Relaxed structures: R-3c TeO3(01-12) on P63mc ZnO(10-10)

2 cells of TeO3(01-12) on 3 of ZnO(10-10), with [01-1-1] along [0001]; the film is strained by +0.4% and −0.7% in the plane and −0.6% along its normal. The learned potential PET-MAD placed the film on the substrate, for up to three pairs of terminations. DFT then relaxed up to 6 Å on each side of the interface, with the rest of the substrate held and the rest of the film rigid, and the same atoms of each slab alone.

The interface (120 O, 24 Te and 48 Zn atoms), relaxed in r2SCAN+rVV10:
192
Lattice="0 5.2019 0 -9.6961 0 0 0 0 57.6" pbc="T T F"
O -8.083 3.217 7.292
O -4.851 3.217 7.292
O -1.619 3.217 7.292
Zn -8.087 5.027 7.616
Zn -4.855 5.027 7.616
Zn -1.623 5.027 7.616
Zn -6.467 2.608 8.094
Zn -3.235 2.608 8.094
Zn -0.003 2.608 8.094
O -6.471 0.644 8.221
O -3.239 0.644 8.221
O -0.007 0.644 8.221
O -6.465 3.235 10.051
O -3.233 3.235 10.051
O -0.001 3.235 10.051
Zn -6.465 5.194 10.123
Zn -3.233 5.194 10.123
Zn -0.001 5.194 10.123
O -8.081 0.644 11
O -4.849 0.644 11
O -1.617 0.644 11
Zn -8.081 2.624 10.968
Zn -4.849 2.624 10.968
Zn -1.617 2.624 10.968
Zn -8.08 0.002 12.854
Zn -4.848 0.002 12.854
Zn -1.616 0.002 12.854
O -8.08 3.228 12.854
O -4.848 3.228 12.854
O -1.616 3.228 12.854
O -6.464 0.627 13.787
O -3.232 0.627 13.787
O 0 0.627 13.787
Zn -6.464 2.603 13.787
Zn -3.232 2.603 13.787
Zn 0 2.603 13.787
Zn -6.464 0.002 15.653
Zn -3.232 0.002 15.653
Zn 0 0.002 15.653
O -6.464 3.228 15.653
O -3.232 3.228 15.653
O 0 3.228 15.653
O -8.08 0.627 16.586
O -4.848 0.627 16.586
O -1.616 0.627 16.586
Zn -8.08 2.603 16.586
Zn -4.848 2.603 16.586
Zn -1.616 2.603 16.586
Zn -8.08 0.002 18.452
Zn -4.848 0.002 18.452
Zn -1.616 0.002 18.452
O -8.08 3.228 18.452
O -4.848 3.228 18.452
O -1.616 3.228 18.452
O -6.464 0.627 19.385
O -3.232 0.627 19.385
O 0 0.627 19.385
Zn -6.464 2.603 19.385
Zn -3.232 2.603 19.385
Zn 0 2.603 19.385
Zn -6.464 0.002 21.251
Zn -3.232 0.002 21.251
Zn 0 0.002 21.251
O -6.464 3.228 21.251
O -3.232 3.228 21.251
O 0 3.228 21.251
O -8.08 0.627 22.184
O -4.848 0.627 22.184
O -1.616 0.627 22.184
Zn -8.08 2.603 22.184
Zn -4.848 2.603 22.184
Zn -1.616 2.603 22.184
O -8.126 3.258 23.999
O -4.856 3.28 24.013
Zn -8.095 0.014 24.068
Zn -1.587 0.023 24.052
Zn -4.875 0.054 24.077
O -1.557 3.246 24.066
O -3.212 0.691 24.892
Zn -6.491 2.622 24.867
Zn -3.235 2.653 24.923
O -6.515 0.674 25.002
Zn -9.646 2.613 25.03
O -9.678 0.636 25.089
O -6.621 3.392 26.613
O -3.257 3.396 26.741
Zn -3.245 0.154 26.828
Zn -6.356 0.065 26.933
O -9.517 3.278 26.906
Zn -0.262 5.136 26.908
O -4.823 0.916 27.512
Zn -1.634 2.673 27.573
Zn -4.912 2.787 27.582
O -1.672 0.818 27.725
Zn -7.917 2.813 27.978
O -7.572 0.992 28.731
O -6.138 3.545 28.959
O -1.601 3.717 29.132
O -4.566 0.041 30.134
O -8.876 2.732 30.1
O -9.565 0.111 30.199
O -3.954 2.629 30.16
Te -7.965 1.064 30.603
Te -5.567 3.654 30.709
Te -0.755 3.704 30.727
Te -3.141 1.055 30.877
O -6.404 2.01 31.215
O -7.112 4.668 31.204
O -1.536 1.99 31.269
O -2.282 4.667 31.441
O -8.658 1.253 32.442
O -0.004 3.821 32.499
O -4.855 3.851 32.486
O -3.911 1.278 32.56
O -6.41 0.432 33.748
O -7.125 3.038 33.736
O -1.571 0.447 33.779
O -2.288 3.028 33.751
Te -7.988 1.406 34.237
Te -3.139 1.411 34.31
Te -5.568 4.008 34.274
Te -0.715 4.006 34.273
O -9.577 2.361 34.791
O -4.729 2.361 34.791
O -8.824 4.965 34.791
O -3.976 4.965 34.791
O -7.229 1.55 36.041
O -2.381 1.55 36.041
O -6.326 4.15 36.041
O -1.478 4.15 36.041
O -9.577 0.736 37.29
O -4.729 0.736 37.29
O -8.825 3.334 37.292
O -3.977 3.334 37.292
Te -7.989 1.694 37.806
Te -3.141 1.694 37.806
Te -5.563 4.296 37.804
Te -0.715 4.296 37.804
O -7.153 0.051 38.319
O -2.305 0.051 38.319
O -6.4 2.655 38.319
O -1.552 2.655 38.319
O -8.75 1.839 39.569
O -3.901 1.839 39.569
O -9.653 4.442 39.569
O -4.805 4.442 39.569
O -6.401 1.024 40.82
O -1.553 1.024 40.82
O -7.153 3.627 40.818
O -2.305 3.627 40.818
Te -7.987 1.985 41.333
Te -3.139 1.985 41.333
Te -5.565 4.585 41.334
Te -0.717 4.585 41.334
O -8.824 0.344 41.847
O -3.976 0.344 41.847
O -9.577 2.943 41.847
O -4.729 2.943 41.847
O -7.229 2.132 43.097
O -2.381 2.132 43.097
O -6.326 4.731 43.097
O -1.478 4.731 43.097
O -9.577 1.317 44.346
O -4.729 1.317 44.346
O -8.825 3.915 44.348
O -3.977 3.915 44.348
Te -5.569 4.865 44.828
Te -0.721 4.865 44.828
Te -7.986 2.269 44.912
Te -3.138 2.269 44.912
O -7.126 0.624 45.423
O -2.277 0.624 45.423
O -6.405 3.246 45.44
O -1.557 3.246 45.44
O -9.609 5.022 46.572
O -4.761 5.022 46.572
O -8.686 2.431 46.743
O -3.838 2.431 46.743
O -6.462 1.585 47.879
O -1.614 1.585 47.879
O -7.202 4.293 47.976
O -2.354 4.293 47.976
Te -5.542 5.174 48.257
Te -0.694 5.174 48.257
Te -7.994 2.587 48.61
Te -3.146 2.587 48.61
O -9.669 3.583 49.011
O -4.821 3.583 49.011
O -9 0.946 49.115
O -4.152 0.946 49.115
O -7.36 2.665 50.291
O -2.512 2.665 50.291

The strained slab of R-3c TeO3(01-12) alone (72 O and 24 Te atoms), relaxed in r2SCAN+rVV10:
96
Lattice="0 5.2019 0 -9.6961 0 0 0 0 34.56" pbc="T T F"
O -6.192 3.643 6.588
O -1.344 3.644 6.589
O -9.378 0.163 7.772
O -4.529 0.163 7.773
O -8.728 2.724 7.89
O -3.879 2.725 7.89
Te -5.554 3.724 8.241
Te -0.706 3.724 8.241
Te -7.995 1.139 8.599
Te -3.146 1.139 8.599
O -6.353 2.025 8.89
O -1.505 2.026 8.891
O -7.068 4.748 8.977
O -2.221 4.748 8.977
O -4.884 3.88 10.125
O -0.035 3.879 10.126
O -8.761 1.285 10.284
O -3.913 1.285 10.284
O -7.14 3.053 11.439
O -2.292 3.053 11.439
O -6.434 0.475 11.458
O -1.586 0.475 11.459
Te -5.564 4.038 11.933
Te -0.716 4.038 11.933
Te -7.986 1.443 12.023
Te -3.138 1.443 12.023
O -9.578 2.394 12.498
O -4.73 2.394 12.498
O -8.825 4.998 12.497
O -3.977 4.998 12.497
O -7.23 1.583 13.748
O -2.382 1.583 13.748
O -6.327 4.183 13.748
O -1.478 4.183 13.748
O -9.578 0.769 14.996
O -4.73 0.769 14.996
O -8.826 3.367 14.999
O -3.978 3.367 14.999
Te -7.99 1.727 15.513
Te -3.142 1.727 15.513
Te -5.564 4.329 15.511
Te -0.716 4.329 15.511
O -7.154 0.084 16.026
O -2.306 0.084 16.026
O -6.401 2.688 16.025
O -1.553 2.688 16.025
O -8.751 1.872 17.276
O -3.902 1.872 17.276
O -9.654 4.475 17.276
O -4.806 4.475 17.276
O -6.402 1.057 18.527
O -1.554 1.057 18.527
O -7.154 3.66 18.524
O -2.306 3.66 18.524
Te -7.988 2.018 19.039
Te -3.14 2.018 19.039
Te -5.566 4.618 19.041
Te -0.718 4.618 19.041
O -8.825 0.377 19.553
O -3.977 0.377 19.553
O -9.578 2.976 19.554
O -4.73 2.976 19.554
O -7.23 2.165 20.804
O -2.382 2.165 20.804
O -6.327 4.764 20.804
O -1.478 4.764 20.804
O -9.578 1.35 22.052
O -4.73 1.35 22.052
O -8.826 3.948 22.055
O -3.978 3.948 22.055
Te -5.57 4.898 22.535
Te -0.722 4.898 22.535
Te -7.987 2.302 22.618
Te -3.139 2.302 22.618
O -7.127 0.657 23.13
O -2.278 0.657 23.13
O -6.406 3.279 23.146
O -1.558 3.279 23.146
O -9.61 5.055 24.279
O -4.761 5.055 24.279
O -8.687 2.464 24.45
O -3.839 2.464 24.45
O -6.463 1.618 25.586
O -1.615 1.618 25.586
O -7.203 4.326 25.683
O -2.355 4.326 25.683
Te -5.543 0.005 25.964
Te -0.695 0.005 25.964
Te -7.995 2.62 26.317
Te -3.146 2.62 26.317
O -9.67 3.616 26.718
O -4.822 3.616 26.718
O -9.001 0.979 26.822
O -4.153 0.979 26.822
O -7.361 2.698 27.997
O -2.513 2.698 27.997
